Relaxed structures: I41md NbAs(001) on Pm-3m BaZrO3(100)

8 cells of NbAs(001) on 5 of BaZrO3(100), with [110] along [012]; the film is strained by −4.0% and −4.0% in the plane and +4.5% along its normal. The learned potential PET-MAD placed the film on the substrate, for up to three pairs of terminations. DFT then relaxed up to 6 Å on each side of the interface, with the rest of the substrate held and the rest of the film rigid, and the same atoms of each slab alone.

The interface (32 As, 25 Ba, 32 Nb, 75 O and 25 Zr atoms), relaxed in r2SCAN+rVV10:
189
Lattice="4.1947 8.3894 0 -8.3894 4.1947 0 0 0 44.8" pbc="T T F"
O -2.106 2.092 6.777
O -6.301 6.287 6.777
O -2.106 6.287 6.777
O 2.089 6.287 6.777
O -2.106 10.481 6.777
Ba -8.383 4.197 6.927
Ba -4.188 4.197 6.927
Ba 0.007 4.197 6.927
Ba -4.188 8.392 6.927
Ba 0.007 8.392 6.927
Zr -2.097 2.097 8.818
O -0.001 2.091 8.844
O -6.294 4.192 8.844
O -2.1 4.192 8.844
O 2.095 4.192 8.844
Zr -6.291 6.291 8.818
O -4.196 6.285 8.844
Zr -2.097 6.291 8.818
O -0.001 6.285 8.844
Zr 2.098 6.291 8.818
O -2.1 8.387 8.844
O 2.095 8.387 8.844
O -4.196 10.48 8.844
Zr -2.097 10.486 8.818
O -0.001 10.48 8.844
Ba 0 -0.001 10.992
O -2.098 2.096 10.969
Ba -4.195 4.194 10.992
Ba 0 4.194 10.992
O -6.293 6.29 10.969
O -2.098 6.29 10.969
O 2.097 6.29 10.969
Ba -4.194 8.389 10.992
Ba 0 8.389 10.992
O -2.098 10.485 10.969
O -4.195 2.097 13.058
Zr -2.097 2.097 13.058
O 0 2.097 13.058
O -6.292 4.195 13.058
O -2.097 4.195 13.058
O 2.097 4.195 13.058
Zr -6.292 6.292 13.058
O -4.195 6.292 13.058
Zr -2.097 6.292 13.058
O 0 6.292 13.058
Zr 2.097 6.292 13.058
O -2.097 8.389 13.058
O 2.097 8.389 13.058
O -4.195 10.487 13.058
Zr -2.097 10.487 13.058
Ba 0 0 15.156
O -2.097 2.097 15.156
Ba -4.195 4.195 15.156
Ba 0 4.195 15.156
O -6.292 6.292 15.156
O -2.097 6.292 15.156
O 2.097 6.292 15.156
Ba -4.195 8.389 15.156
Ba 0 8.389 15.156
O -2.097 10.487 15.156
O -4.195 2.097 17.253
Zr -2.097 2.097 17.253
O 0 2.097 17.253
O -6.292 4.195 17.253
O -2.097 4.195 17.253
O 2.097 4.195 17.253
Zr -6.292 6.292 17.253
O -4.195 6.292 17.253
Zr -2.097 6.292 17.253
O 0 6.292 17.253
Zr 2.097 6.292 17.253
O -2.097 8.389 17.253
O 2.097 8.389 17.253
O -4.195 10.487 17.253
Zr -2.097 10.487 17.253
Ba 0 0 19.351
O -2.097 2.097 19.351
Ba -4.195 4.195 19.351
Ba 0 4.195 19.351
O -6.292 6.292 19.351
O -2.097 6.292 19.351
O 2.097 6.292 19.351
Ba -4.195 8.389 19.351
Ba 0 8.389 19.351
O -2.097 10.487 19.351
O -0.015 6.275 21.327
O -4.18 2.095 21.354
Zr -2.117 2.081 21.43
O -6.333 4.192 21.427
O -4.196 6.245 21.429
Zr -2.081 6.296 21.423
O -6.257 8.376 21.433
O -2.113 8.402 21.437
O 2.116 8.375 21.389
O -0.007 2.122 21.464
O -2.095 4.182 21.534
Zr -6.304 6.28 21.47
Zr 2.079 6.287 21.453
Zr -2.082 10.491 21.455
O -4.186 10.477 21.558
Ba -4.251 8.273 23.419
Ba -0.047 0.062 23.488
Ba -4.174 4.238 23.53
Ba -0.052 4.202 23.527
O 1.782 6.285 23.503
O -2.037 6.421 23.506
O -2.142 1.861 23.559
O -6.245 6.292 23.61
Ba 0.004 8.381 23.587
O -1.725 10.559 23.564
O -4.278 10.409 24.808
O -2.167 4.124 25.232
Zr -2.478 10.53 25.48
Zr -1.988 2.132 25.631
Zr 2.099 6.178 25.609
Zr -2.07 6.374 25.587
O -6.575 4.199 25.667
O -4.092 5.974 25.723
O -0.01 6.119 25.723
O -2.076 8.494 25.687
O 0.127 2.553 25.791
Zr -6.143 6.246 25.827
O 2.433 8.231 25.808
O -5.702 8.35 25.877
O 0.35 10.184 26.485
Nb 0.188 3.123 27.798
Nb -3.695 5.265 27.815
Nb -4.689 8.497 27.758
Nb -6.797 4.171 27.854
Nb -0.39 6.235 27.926
Nb -1.334 9.424 27.86
Nb 2.734 7.431 27.975
Nb -2.658 2.146 28.351
As -5.828 6.396 28.761
As -2.577 7.33 28.803
As 1.655 5.208 28.898
As -3.549 10.437 28.905
As -0.466 1.063 29.036
As -4.789 3.271 29.026
As 0.6 8.267 29.039
As -1.638 4.354 29.055
Nb -4.185 6.838 30.837
Nb -7.283 5.814 30.932
Nb -1.05 7.864 30.929
Nb -5.206 9.998 30.91
Nb -3.135 3.677 31.015
Nb 0.032 4.754 30.97
Nb 2.122 8.943 31.003
Nb -2.089 11.026 30.971
As -0.997 2.656 32.029
As -5.224 4.769 32.008
As -2.105 5.805 32.016
As 1.075 6.829 32.019
As -6.236 7.899 32.001
As -3.141 8.909 31.999
As -0.001 9.964 32.032
As -4.163 12.084 32.013
Nb -0.503 1.071 34.018
Nb -4.698 3.168 34.018
Nb -1.552 4.217 34.018
Nb 1.594 5.266 34.018
Nb -5.747 6.314 34.018
Nb -2.601 7.363 34.018
Nb 0.545 8.412 34.018
Nb -3.65 10.509 34.018
As -2.601 2.119 35.075
As 0.545 3.167 35.075
As -6.796 4.216 35.075
As -3.65 5.265 35.075
As -0.504 6.313 35.075
As 2.643 7.362 35.075
As -4.698 8.411 35.075
As -1.552 9.46 35.075
Nb -1.024 2.644 37.071
Nb -5.219 4.742 37.071
Nb -2.073 5.79 37.071
Nb 1.073 6.839 37.071
Nb -6.267 7.888 37.071
Nb -3.121 8.936 37.071
Nb 0.025 9.985 37.071
Nb -4.17 12.082 37.071
As -3.125 3.692 38.116
As 0.021 4.74 38.116
As -7.32 5.789 38.116
As -4.174 6.838 38.116
As -1.028 7.886 38.116
As 2.118 8.935 38.116
As -5.223 9.983 38.116
As -2.077 11.032 38.116

The strained slab of I41md NbAs(001) alone (32 As and 32 Nb atoms), relaxed in r2SCAN+rVV10:
64
Lattice="4.1947 8.3894 0 -8.3894 4.1947 0 0 0 23.04" pbc="T T F"
Nb -2.611 2.057 6.416
Nb 0.536 3.106 6.416
Nb -6.805 4.155 6.416
Nb -3.659 5.203 6.416
Nb -0.513 6.252 6.416
Nb 2.633 7.301 6.416
Nb -4.708 8.349 6.416
Nb -1.562 9.398 6.416
As -0.513 1.009 7.387
As -4.708 3.106 7.387
As -1.562 4.155 7.387
As 1.584 5.203 7.387
As -5.757 6.252 7.387
As -2.611 7.301 7.387
As 0.535 8.349 7.387
As -3.659 10.447 7.387
Nb -3.135 3.631 9.368
Nb 0.011 4.679 9.368
Nb -7.329 5.728 9.368
Nb -4.183 6.777 9.368
Nb -1.037 7.825 9.368
Nb 2.109 8.874 9.368
Nb -5.232 9.923 9.368
Nb -2.086 10.971 9.368
As -1.037 2.582 10.442
As -5.232 4.679 10.442
As -2.086 5.728 10.442
As 1.06 6.777 10.442
As -6.281 7.825 10.442
As -3.135 8.874 10.442
As 0.011 9.923 10.442
As -4.183 12.02 10.442
Nb -0.512 1.01 12.437
Nb -4.707 3.107 12.437
Nb -1.561 4.156 12.437
Nb 1.585 5.205 12.437
Nb -5.755 6.253 12.437
Nb -2.609 7.302 12.437
Nb 0.537 8.351 12.437
Nb -3.658 10.448 12.437
As -2.609 2.057 13.495
As 0.537 3.106 13.495
As -6.804 4.155 13.495
As -3.658 5.204 13.495
As -0.512 6.252 13.495
As 2.634 7.301 13.495
As -4.707 8.35 13.495
As -1.561 9.398 13.495
Nb -1.033 2.583 15.491
Nb -5.227 4.68 15.491
Nb -2.081 5.729 15.491
Nb 1.065 6.778 15.491
Nb -6.276 7.826 15.491
Nb -3.13 8.875 15.491
Nb 0.016 9.924 15.491
Nb -4.179 12.021 15.491
As -3.134 3.63 16.536
As 0.012 4.679 16.536
As -7.328 5.728 16.536
As -4.182 6.776 16.536
As -1.036 7.825 16.536
As 2.11 8.874 16.536
As -5.231 9.922 16.536
As -2.085 10.971 16.536

The interface (32 As, 25 Ba, 32 Nb, 75 O and 25 Zr atoms), relaxed in r2SCAN+rVV10:
189
Lattice="4.1947 8.3894 0 -8.3894 4.1947 0 0 0 44.8" pbc="T T F"
O 0.002 2.095 6.722
O -6.289 4.192 6.723
O -2.094 4.192 6.723
O -4.192 6.289 6.722
O 0.002 6.289 6.722
O -6.289 8.387 6.723
O -2.094 8.387 6.723
O 2.101 8.387 6.723
O -4.192 10.484 6.722
O 0.002 10.484 6.722
Zr -2.099 2.093 6.75
Zr -6.294 6.288 6.75
Zr -2.099 6.288 6.75
Zr 2.096 6.288 6.75
Zr -2.099 10.483 6.75
O -2.095 2.096 8.733
Ba -4.197 4.192 8.657
Ba -0.002 4.192 8.657
O -6.29 6.29 8.733
O -2.095 6.29 8.733
O 2.1 6.291 8.733
Ba -4.197 8.387 8.657
Ba -0.002 8.387 8.657
Ba 4.193 8.387 8.657
O -2.095 10.485 8.733
O 0.001 2.095 10.843
O -6.289 4.194 10.845
O -2.094 4.194 10.845
O -4.193 6.289 10.843
O 0.001 6.289 10.843
O -6.289 8.388 10.845
O -2.094 8.388 10.845
O 2.1 8.388 10.845
O -4.193 10.484 10.843
O 0.001 10.484 10.843
Zr -2.1 2.096 10.853
Zr -6.294 6.291 10.853
Zr -2.1 6.291 10.853
Zr 2.095 6.291 10.853
Zr -2.1 10.486 10.853
Ba 0 0 12.928
O -2.097 2.097 12.928
Ba -4.195 4.195 12.928
Ba 0 4.195 12.928
O -6.292 6.292 12.928
O -2.097 6.292 12.928
O 2.097 6.292 12.928
Ba -4.195 8.389 12.928
Ba 0 8.389 12.928
O -2.097 10.487 12.928
O -4.195 2.097 15.025
Zr -2.097 2.097 15.025
O 0 2.097 15.025
O -6.292 4.195 15.025
O -2.097 4.195 15.025
O 2.097 4.195 15.025
Zr -6.292 6.292 15.025
O -4.195 6.292 15.025
Zr -2.097 6.292 15.025
O 0 6.292 15.025
Zr 2.097 6.292 15.025
O -2.097 8.389 15.025
O 2.097 8.389 15.025
O -4.195 10.487 15.025
Zr -2.097 10.487 15.025
Ba 0 0 17.123
O -2.097 2.097 17.123
Ba -4.195 4.195 17.123
Ba 0 4.195 17.123
O -6.292 6.292 17.123
O -2.097 6.292 17.123
O 2.097 6.292 17.123
Ba -4.195 8.389 17.123
Ba 0 8.389 17.123
O -2.097 10.487 17.123
O -4.195 2.097 19.22
Zr -2.097 2.097 19.22
O 0 2.097 19.22
O -6.292 4.195 19.22
O -2.097 4.195 19.22
O 2.097 4.195 19.22
Zr -6.292 6.292 19.22
O -4.195 6.292 19.22
Zr -2.097 6.292 19.22
O 0 6.292 19.22
Zr 2.097 6.292 19.22
O -2.097 8.389 19.22
O 2.097 8.389 19.22
O -4.195 10.487 19.22
Zr -2.097 10.487 19.22
O -2.096 2.095 21.283
Ba -4.189 4.2 21.301
Ba 0.007 4.19 21.302
O -6.258 6.255 21.323
O -2.053 6.326 21.327
O 2.056 6.258 21.328
Ba -4.195 8.389 21.284
Ba -0.005 8.392 21.302
Ba 4.191 8.382 21.301
O -2.132 10.521 21.323
O 2.071 4.147 23.346
O -4.146 6.27 23.342
O -2.067 8.433 23.347
O -4.24 10.506 23.345
O 0.04 2.047 23.406
O -4.233 2.144 23.4
Zr -2.096 2.095 23.393
O -6.29 4.193 23.419
O -2.044 4.232 23.401
Zr 2.066 6.242 23.431
Zr -6.241 6.26 23.423
Zr -2.062 6.339 23.428
O 0.002 6.29 23.45
O 2.047 8.348 23.405
Zr -2.146 10.517 23.421
Ba -4.19 8.385 25.274
Ba -0.141 0.072 25.368
O -2.102 2.096 25.358
Ba -0.071 4.029 25.378
Ba -4.049 4.121 25.361
Ba 0.069 8.558 25.381
O 2.08 5.92 25.603
O -5.93 6.253 25.586
O -2.072 6.649 25.601
O -2.451 10.518 25.586
Nb 1.927 5.555 27.638
Nb -5.595 6.085 27.628
Nb -1.909 7.006 27.637
Nb -2.774 10.679 27.627
Nb 0.031 1.02 28.32
Nb -4.2 3.151 28.315
Nb -1.123 4.249 28.314
Nb 1.149 8.316 28.315
As -4.183 8.379 28.503
As 1.125 3.292 28.899
As -1.102 9.272 28.893
As -2.085 2.088 29.022
As -3.302 5.406 29.005
As 3.324 7.154 29.005
As -6.278 4.184 29.182
As 0.011 6.284 29.156
Nb -5.716 7.88 30.887
Nb -2.649 8.874 30.884
Nb -0.453 2.637 30.981
Nb -1.599 5.719 31.034
Nb 1.624 6.841 31.034
Nb 0.478 9.923 30.979
Nb -4.68 4.694 31.071
Nb -3.684 12.06 31.069
As -2.602 3.615 32.081
As 0.575 4.715 32.065
As -6.772 5.8 32.07
As -3.671 6.836 32.061
As -0.55 7.845 32.065
As 2.627 8.944 32.081
As -4.693 9.918 32.061
As -1.593 10.953 32.069
Nb -2.084 2.085 34.072
Nb 1.062 3.134 34.072
Nb -6.279 4.183 34.072
Nb -3.133 5.231 34.072
Nb 0.013 6.28 34.072
Nb 3.16 7.329 34.072
Nb -4.181 8.377 34.072
Nb -1.035 9.426 34.072
As 0.013 1.036 35.129
As -4.181 3.133 35.129
As -1.035 4.181 35.129
As 2.111 5.23 35.129
As -5.23 6.279 35.129
As -2.084 7.328 35.129
As 1.062 8.376 35.129
As -3.132 10.474 35.129
Nb -2.604 3.658 37.126
Nb 0.542 4.707 37.126
Nb -6.799 5.756 37.126
Nb -3.653 6.804 37.126
Nb -0.507 7.853 37.126
Nb 2.639 8.902 37.126
Nb -4.702 9.95 37.126
Nb -1.556 10.999 37.126
As -0.511 2.608 38.17
As -4.706 4.706 38.17
As -1.56 5.754 38.17
As 1.586 6.803 38.17
As -5.754 7.852 38.17
As -2.608 8.9 38.17
As 0.538 9.949 38.17
As -3.657 12.046 38.17
